Relaxed structures from a DFT study of the reaction C (second layer) + Si (top layer) → C (top layer) + Si (second layer) (direct exchange between the top two layers; the two bonded atoms swap places directly, with no adatom or vacancy to help) on H-covered Si(001)-2×1, strained by −3.0% in its plane

They can include metastable forms and reference structures, such as a clean host or a free molecule. Learned potentials proposed many of the starting structures, and made any amorphous part.

A slab (CH48Si111), relaxed in r2SCAN+rVV10 with the first 64 atoms held:
160
Lattice="14.9135 0 0 0 14.9135 0 0 0 22.5" pbc="T T F"
H 1.864 0.753 6
H 5.593 0.753 6
H 9.321 0.753 6
H 13.049 0.753 6
H 1.864 2.975 6
H 5.593 2.975 6
H 9.321 2.975 6
H 13.049 2.975 6
H 1.864 4.482 6
H 5.593 4.482 6
H 9.321 4.482 6
H 13.049 4.482 6
H 1.864 6.704 6
H 5.593 6.704 6
H 9.321 6.704 6
H 13.049 6.704 6
H 1.864 8.21 6
H 5.593 8.21 6
H 9.321 8.21 6
H 13.049 8.21 6
H 1.864 10.432 6
H 5.593 10.432 6
H 9.321 10.432 6
H 13.049 10.432 6
H 1.864 11.938 6
H 5.593 11.938 6
H 9.321 11.938 6
H 13.049 11.938 6
H 1.864 14.16 6
H 5.593 14.16 6
H 9.321 14.16 6
H 13.049 14.16 6
Si 1.864 1.864 6.993
Si 5.593 1.864 6.993
Si 9.321 1.864 6.993
Si 13.049 1.864 6.993
Si 1.864 5.593 6.993
Si 5.593 5.593 6.993
Si 9.321 5.593 6.993
Si 13.049 5.593 6.993
Si 1.864 9.321 6.993
Si 5.593 9.321 6.993
Si 9.321 9.321 6.993
Si 13.049 9.321 6.993
Si 1.864 13.049 6.993
Si 5.593 13.049 6.993
Si 9.321 13.049 6.993
Si 13.049 13.049 6.993
Si 0 1.864 8.38
Si 3.728 1.864 8.38
Si 7.457 1.864 8.38
Si 11.185 1.864 8.38
Si 0 5.593 8.38
Si 3.728 5.593 8.38
Si 7.457 5.593 8.38
Si 11.185 5.593 8.38
Si 0 9.321 8.38
Si 3.728 9.321 8.38
Si 7.457 9.321 8.38
Si 11.185 9.321 8.38
Si 0 13.049 8.38
Si 3.728 13.049 8.38
Si 7.457 13.049 8.38
Si 11.185 13.049 8.38
Si 11.236 7.457 9.75
Si 3.762 0 9.771
Si 7.425 0 9.771
Si 11.207 0 9.776
Si 14.877 0 9.77
Si 3.77 3.734 9.778
Si 7.412 3.726 9.761
Si 11.223 3.727 9.765
Si 14.877 3.731 9.775
Si 3.753 7.457 9.759
Si 7.424 7.457 9.761
Si 14.889 7.457 9.767
Si 3.77 11.179 9.778
Si 7.412 11.188 9.761
Si 11.223 11.187 9.765
Si 14.877 11.182 9.775
Si 9.341 7.457 11.04
Si 1.862 0 11.082
Si 9.311 0 11.101
Si 1.866 3.731 11.083
Si 9.313 3.699 11.052
Si 1.867 7.457 11.085
Si 1.866 11.183 11.083
Si 9.313 11.214 11.052
Si 5.596 0 11.236
Si 13.043 0 11.236
Si 13.042 3.739 11.246
Si 5.581 7.457 11.21
Si 13.056 7.457 11.223
Si 13.042 11.175 11.246
Si 5.606 3.751 11.256
Si 5.606 11.163 11.256
Si 1.861 1.865 12.435
Si 9.311 1.871 12.449
Si 1.87 5.594 12.44
Si 9.33 5.575 12.361
Si 1.87 9.32 12.44
Si 9.331 9.339 12.36
Si 1.861 13.049 12.435
Si 9.311 13.043 12.449
Si 5.596 1.872 12.657
Si 13.041 1.867 12.662
Si 5.632 5.637 12.68
Si 13.034 5.616 12.669
Si 5.632 9.277 12.679
Si 13.035 9.298 12.669
Si 5.596 13.042 12.657
Si 13.041 13.047 12.662
Si 0.088 1.865 13.941
Si 3.638 1.865 13.937
Si 0.089 5.597 13.942
Si 3.653 5.601 13.941
Si 11.047 5.614 13.922
Si 7.636 5.813 13.919
Si 7.636 9.101 13.919
Si 0.089 9.316 13.942
Si 3.653 9.313 13.941
Si 11.047 9.3 13.922
Si 0.088 13.048 13.941
Si 3.638 13.048 13.937
Si 7.539 1.925 13.961
Si 11.086 1.874 13.954
Si 7.538 12.989 13.961
Si 11.086 13.04 13.954
C 8.152 7.457 14.788
Si 10.103 7.457 15.021
Si 0.667 0 15.204
Si 3.062 0 15.202
Si 8.106 0 15.203
Si 10.504 0 15.207
Si 0.67 3.731 15.203
Si 3.067 3.733 15.2
Si 10.504 3.755 15.199
Si 8.112 3.868 15.185
Si 0.667 7.457 15.212
Si 3.059 7.457 15.21
Si 8.111 11.046 15.186
Si 0.67 11.182 15.203
Si 3.067 11.181 15.2
Si 10.504 11.159 15.199
H 7.735 7.457 15.804
H 10.371 7.458 16.489
H 0.09 0 16.58
H 3.642 0.001 16.577
H 7.543 0 16.585
H 11.074 0 16.586
H 0.096 3.731 16.58
H 3.642 3.727 16.577
H 7.541 3.846 16.566
H 11.086 3.783 16.573
H 0.085 7.456 16.586
H 3.64 7.457 16.585
H 7.541 11.067 16.566
H 11.085 11.131 16.573
H 0.096 11.182 16.58
H 3.642 11.187 16.577

A slab (CH48Si111), relaxed in r2SCAN+rVV10 with the first 64 atoms held:
160
Lattice="14.9135 0 0 0 14.9135 0 0 0 22.5" pbc="T T F"
H 1.864 0.753 6
H 5.593 0.753 6
H 9.321 0.753 6
H 13.049 0.753 6
H 1.864 2.975 6
H 5.593 2.975 6
H 9.321 2.975 6
H 13.049 2.975 6
H 1.864 4.482 6
H 5.593 4.482 6
H 9.321 4.482 6
H 13.049 4.482 6
H 1.864 6.704 6
H 5.593 6.704 6
H 9.321 6.704 6
H 13.049 6.704 6
H 1.864 8.21 6
H 5.593 8.21 6
H 9.321 8.21 6
H 13.049 8.21 6
H 1.864 10.432 6
H 5.593 10.432 6
H 9.321 10.432 6
H 13.049 10.432 6
H 1.864 11.938 6
H 5.593 11.938 6
H 9.321 11.938 6
H 13.049 11.938 6
H 1.864 14.16 6
H 5.593 14.16 6
H 9.321 14.16 6
H 13.049 14.16 6
Si 1.864 1.864 6.993
Si 5.593 1.864 6.993
Si 9.321 1.864 6.993
Si 13.049 1.864 6.993
Si 1.864 5.593 6.993
Si 5.593 5.593 6.993
Si 9.321 5.593 6.993
Si 13.049 5.593 6.993
Si 1.864 9.321 6.993
Si 5.593 9.321 6.993
Si 9.321 9.321 6.993
Si 13.049 9.321 6.993
Si 1.864 13.049 6.993
Si 5.593 13.049 6.993
Si 9.321 13.049 6.993
Si 13.049 13.049 6.993
Si 0 1.864 8.38
Si 3.728 1.864 8.38
Si 7.457 1.864 8.38
Si 11.185 1.864 8.38
Si 0 5.593 8.38
Si 3.728 5.593 8.38
Si 7.457 5.593 8.38
Si 11.185 5.593 8.38
Si 0 9.321 8.38
Si 3.728 9.321 8.38
Si 7.457 9.321 8.38
Si 11.185 9.321 8.38
Si 0 13.049 8.38
Si 3.728 13.049 8.38
Si 7.457 13.049 8.38
Si 11.185 13.049 8.38
Si 11.236 3.728 9.75
Si 3.77 0.006 9.778
Si 14.877 0.003 9.775
Si 3.753 3.728 9.759
Si 7.424 3.729 9.761
Si 14.889 3.729 9.767
Si 3.77 7.451 9.778
Si 7.412 7.459 9.761
Si 11.223 7.458 9.765
Si 14.877 7.454 9.775
Si 3.762 11.185 9.771
Si 7.425 11.185 9.771
Si 11.207 11.185 9.776
Si 14.877 11.185 9.77
Si 7.412 14.911 9.761
Si 11.223 14.912 9.765
Si 9.341 3.728 11.04
Si 1.866 0.002 11.083
Si 1.867 3.728 11.085
Si 1.866 7.454 11.083
Si 9.313 7.486 11.052
Si 1.862 11.185 11.082
Si 9.311 11.185 11.101
Si 9.313 14.884 11.052
Si 13.042 0.01 11.246
Si 5.581 3.728 11.21
Si 13.056 3.728 11.223
Si 13.042 7.447 11.246
Si 5.596 11.185 11.236
Si 13.043 11.185 11.236
Si 5.606 0.023 11.256
Si 5.606 7.434 11.256
Si 9.33 1.846 12.36
Si 1.87 1.865 12.44
Si 1.87 5.592 12.44
Si 9.33 5.61 12.361
Si 1.861 9.32 12.435
Si 9.311 9.314 12.449
Si 1.861 13.05 12.435
Si 9.311 13.056 12.45
Si 5.632 1.909 12.679
Si 13.035 1.888 12.669
Si 5.632 5.548 12.679
Si 13.034 5.569 12.669
Si 5.596 9.313 12.657
Si 13.041 9.318 12.662
Si 5.596 13.057 12.657
Si 13.041 13.052 12.662
Si 0.089 1.869 13.942
Si 3.653 1.872 13.941
Si 11.047 1.885 13.922
Si 7.636 2.084 13.919
Si 7.636 5.373 13.919
Si 0.089 5.588 13.942
Si 3.653 5.585 13.941
Si 11.047 5.572 13.922
Si 0.088 9.32 13.941
Si 3.638 9.32 13.937
Si 0.088 13.05 13.941
Si 3.638 13.05 13.937
Si 7.538 9.26 13.961
Si 11.086 9.312 13.954
Si 7.539 13.109 13.961
Si 11.086 13.059 13.954
C 8.152 3.728 14.788
Si 10.103 3.728 15.022
Si 0.67 0.003 15.203
Si 3.067 0.004 15.2
Si 10.504 0.027 15.199
Si 8.112 0.139 15.186
Si 0.667 3.728 15.212
Si 3.058 3.728 15.21
Si 8.112 7.318 15.186
Si 10.504 7.43 15.199
Si 0.67 7.454 15.203
Si 3.067 7.453 15.2
Si 0.667 11.185 15.204
Si 3.062 11.185 15.202
Si 8.106 11.185 15.203
Si 10.504 11.185 15.207
H 7.736 3.728 15.804
H 10.372 3.728 16.489
H 0.096 0.002 16.58
H 3.642 -0.001 16.577
H 7.541 0.117 16.566
H 11.086 0.055 16.573
H 0.085 3.728 16.586
H 3.64 3.728 16.585
H 7.541 7.339 16.566
H 11.086 7.403 16.573
H 0.096 7.454 16.58
H 3.642 7.459 16.577
H 0.09 11.185 16.58
H 3.642 11.185 16.577
H 7.543 11.184 16.585
H 11.074 11.186 16.586

A slab (CH48Si111), relaxed in r2SCAN+rVV10 with the first 64 atoms held:
160
Lattice="14.9135 0 0 0 14.9135 0 0 0 22.5" pbc="T T F"
H 1.864 0.753 6
H 5.593 0.753 6
H 9.321 0.753 6
H 13.049 0.753 6
H 1.864 2.975 6
H 5.593 2.975 6
H 9.321 2.975 6
H 13.049 2.975 6
H 1.864 4.482 6
H 5.593 4.482 6
H 9.321 4.482 6
H 13.049 4.482 6
H 1.864 6.704 6
H 5.593 6.704 6
H 9.321 6.704 6
H 13.049 6.704 6
H 1.864 8.21 6
H 5.593 8.21 6
H 9.321 8.21 6
H 13.049 8.21 6
H 1.864 10.432 6
H 5.593 10.432 6
H 9.321 10.432 6
H 13.049 10.432 6
H 1.864 11.938 6
H 5.593 11.938 6
H 9.321 11.938 6
H 13.049 11.938 6
H 1.864 14.16 6
H 5.593 14.16 6
H 9.321 14.16 6
H 13.049 14.16 6
Si 1.864 1.864 6.993
Si 5.593 1.864 6.993
Si 9.321 1.864 6.993
Si 13.049 1.864 6.993
Si 1.864 5.593 6.993
Si 5.593 5.593 6.993
Si 9.321 5.593 6.993
Si 13.049 5.593 6.993
Si 1.864 9.321 6.993
Si 5.593 9.321 6.993
Si 9.321 9.321 6.993
Si 13.049 9.321 6.993
Si 1.864 13.049 6.993
Si 5.593 13.049 6.993
Si 9.321 13.049 6.993
Si 13.049 13.049 6.993
Si 0 1.864 8.38
Si 3.728 1.864 8.38
Si 7.457 1.864 8.38
Si 11.185 1.864 8.38
Si 0 5.593 8.38
Si 3.728 5.593 8.38
Si 7.457 5.593 8.38
Si 11.185 5.593 8.38
Si 0 9.321 8.38
Si 3.728 9.321 8.38
Si 7.457 9.321 8.38
Si 11.185 9.321 8.38
Si 0 13.049 8.38
Si 3.728 13.049 8.38
Si 7.457 13.049 8.38
Si 11.185 13.049 8.38
Si 11.212 -0.001 9.772
Si 14.864 0.002 9.774
Si 3.788 3.74 9.777
Si 7.427 3.721 9.751
Si 11.218 3.737 9.774
Si 14.902 3.731 9.771
Si 3.788 7.445 9.777
Si 11.218 7.447 9.775
Si 7.427 7.464 9.751
Si 14.902 7.454 9.771
Si 3.743 11.188 9.761
Si 7.417 11.188 9.76
Si 11.212 11.185 9.772
Si 14.864 11.184 9.774
Si 3.743 14.91 9.761
Si 7.417 14.911 9.76
Si 1.85 0.001 11.081
Si 1.892 3.736 11.086
Si 9.305 3.742 11.075
Si 1.892 7.449 11.086
Si 9.305 7.443 11.075
Si 1.85 11.185 11.081
Si 9.308 11.196 11.076
Si 9.309 14.903 11.076
Si 13.062 3.724 11.222
Si 5.633 3.761 11.248
Si 5.633 7.424 11.248
Si 13.062 7.461 11.222
Si 5.577 11.199 11.206
Si 5.577 14.899 11.206
Si 13.033 0.01 11.253
Si 13.033 11.176 11.253
Si 1.853 1.866 12.432
Si 9.298 1.864 12.405
Si 1.853 9.319 12.432
Si 9.297 9.322 12.405
Si 1.846 13.049 12.434
Si 9.301 13.049 12.447
Si 1.997 5.593 12.452
Si 9.173 5.593 12.457
Si 5.566 1.853 12.601
Si 13.085 5.593 12.629
Si 5.566 9.332 12.601
Si 5.58 13.049 12.647
Si 13.026 1.886 12.681
Si 5.919 5.593 12.731
Si 13.026 9.3 12.681
Si 13.026 13.049 12.671
C 7.651 5.592 13.659
Si 3.639 1.859 13.92
Si 11.039 1.897 13.946
Si 7.5 1.951 13.879
Si 0.162 5.592 13.914
Si 11.074 5.593 13.854
Si 7.5 9.234 13.879
Si 3.639 9.326 13.92
Si 11.039 9.288 13.946
Si 0.077 13.049 13.946
Si 3.625 13.049 13.93
Si 0.088 1.879 13.951
Si 3.838 5.593 13.956
Si 0.088 9.306 13.951
Si 7.523 13.049 13.955
Si 11.067 13.049 13.963
Si 7.977 4.063 14.809
Si 7.977 7.122 14.808
Si 10.357 3.802 15.122
Si 10.357 7.383 15.122
Si 0.664 0.004 15.204
Si 3.06 0.003 15.195
Si 10.478 0.023 15.205
Si 8.082 0.073 15.193
Si 0.728 3.742 15.198
Si 3.128 3.737 15.191
Si 0.728 7.443 15.198
Si 3.128 7.449 15.191
Si 8.082 11.112 15.192
Si 0.664 11.181 15.204
Si 3.06 11.183 15.195
Si 10.478 11.162 15.205
H 7.276 4.275 16.108
H 7.276 6.909 16.108
H 0.093 0.005 16.583
H 3.644 0.003 16.568
H 11.042 0.035 16.587
H 7.504 0.066 16.568
H 3.689 3.679 16.573
H 0.161 3.767 16.579
H 10.771 3.83 16.555
H 0.161 7.418 16.578
H 10.77 7.356 16.555
H 3.689 7.507 16.573
H 7.504 11.118 16.568
H 0.093 11.18 16.583
H 3.644 11.183 16.568
H 11.042 11.15 16.587
